Relaxed structures: NaAg3HfS4

The Na and Ag atoms of NaAg3HfS4 were arranged in different patterns on the sites that they share. All patterns used one cell of 18 atoms with 8 of these sites, and the atoms and the lattice relaxed.

NaAg3HfS4 (P-43m), relaxed in HSE06 (VASP):
{"group": "P-43m", "cell": {"a": 6.142}, "sites": [["Ag", "3c", 0, 0.5, 0.5], ["Hf", "1b", 0.5, 0.5, 0.5], ["Na", "1a", 0, 0, 0], ["S", "4e", 0.2741, 0.2741, 0.2741]]}

NaAg3HfS4 (P-42m), relaxed in HSE06 (VASP):
{"group": "P-42m", "cell": {"a": 5.967, "c": 6.482}, "sites": [["Ag", "1a", 0, 0, 0], ["Ag", "2f", 0, 0.5, 0.5], ["Hf", "1b", 0.5, 0.5, 0.5], ["Na", "1d", 0.5, 0.5, 0], ["S", "4n", 0.2674, 0.2674, 0.281]]}

NaAg3HfS4 (P-42m), relaxed in PBEsol (VASP):
{"group": "P-42m", "cell": {"a": 5.801, "c": 6.343}, "sites": [["Ag", "1a", 0, 0, 0], ["Ag", "2f", 0, 0.5, 0.5], ["Hf", "1b", 0.5, 0.5, 0.5], ["Na", "1d", 0.5, 0.5, 0], ["S", "4n", 0.2577, 0.2577, 0.2765]]}

NaAg3HfS4 (P-42m), relaxed in r2SCAN (VASP):
{"group": "P-42m", "cell": {"a": 5.902, "c": 6.425}, "sites": [["Ag", "1a", 0, 0, 0], ["Ag", "2f", 0, 0.5, 0.5], ["Hf", "1b", 0.5, 0.5, 0.5], ["Na", "1d", 0.5, 0.5, 0], ["S", "4n", 0.2637, 0.2637, 0.2773]]}

NaAg3HfS4 (Imm2), relaxed in PBEsol (VASP):
{"group": "Imm2", "cell": {"a": 8.425, "b": 8.429, "c": 12.841}, "sites": [["Ag", "2a", 0, 0, 0.3012], ["Ag", "2b", 0, 0.5, 0.0112], ["Ag", "8e", 0.2339, 0.2327, 0.7604], ["Hf", "2b", 0, 0.5, 0.2451], ["Hf", "2b", 0, 0.5, 0.7749], ["Na", "2a", 0, 0, 0.021], ["Na", "2b", 0, 0.5, 0.5131], ["S", "4c", 0.2301, 0.5, 0.6631], ["S", "4c", 0.2341, 0.5, 0.1392], ["S", "4d", 0, 0.2659, 0.8817], ["S", "4d", 0, 0.2757, 0.3618]]}

NaAg3HfS4 (Imm2), relaxed in r2SCAN (VASP):
{"group": "Imm2", "cell": {"a": 8.53, "b": 8.605, "c": 12.958}, "sites": [["Ag", "2a", 0, 0, 0.6746], ["Ag", "2b", 0, 0.5, 0.491], ["Ag", "8e", 0.2334, 0.2341, 0.2411], ["Hf", "2b", 0, 0.5, 0.2563], ["Hf", "2b", 0, 0.5, 0.7276], ["Na", "2a", 0, 0, 0.9784], ["Na", "2b", 0, 0.5, 0.9877], ["S", "4c", 0.2204, 0.5, 0.139], ["S", "4c", 0.2326, 0.5, 0.6212], ["S", "4d", 0, 0.2709, 0.3611], ["S", "4d", 0, 0.2752, 0.8389]]}

NaAg3HfS4 (Ima2), relaxed in PBEsol (VASP):
{"group": "Ima2", "cell": {"a": 7.793, "b": 9.688, "c": 11.285}, "sites": [["Ag", "4a", 0, 0, 0.5392], ["Ag", "4b", 0.25, 0.0981, 0.2743], ["Ag", "4b", 0.25, 0.6887, 0.7569], ["Hf", "4b", 0.25, 0.733, 0.0096], ["Na", "4a", 0, 0, 0.8865], ["S", "4b", 0.25, 0.5342, 0.5806], ["S", "4b", 0.25, 0.565, 0.1672], ["S", "8c", 0.0068, 0.2055, 0.3929]]}

NaAg3HfS4 (Ima2), relaxed in r2SCAN (VASP):
{"group": "Ima2", "cell": {"a": 7.851, "b": 9.821, "c": 11.35}, "sites": [["Ag", "4a", 0, 0, 0.5424], ["Ag", "4b", 0.25, 0.1107, 0.2661], ["Ag", "4b", 0.25, 0.6752, 0.7585], ["Hf", "4b", 0.25, 0.7362, 0.0115], ["Na", "4a", 0, 0, 0.8829], ["S", "4b", 0.25, 0.5313, 0.5756], ["S", "4b", 0.25, 0.5722, 0.1704], ["S", "8c", 0.005, 0.2072, 0.3963]]}
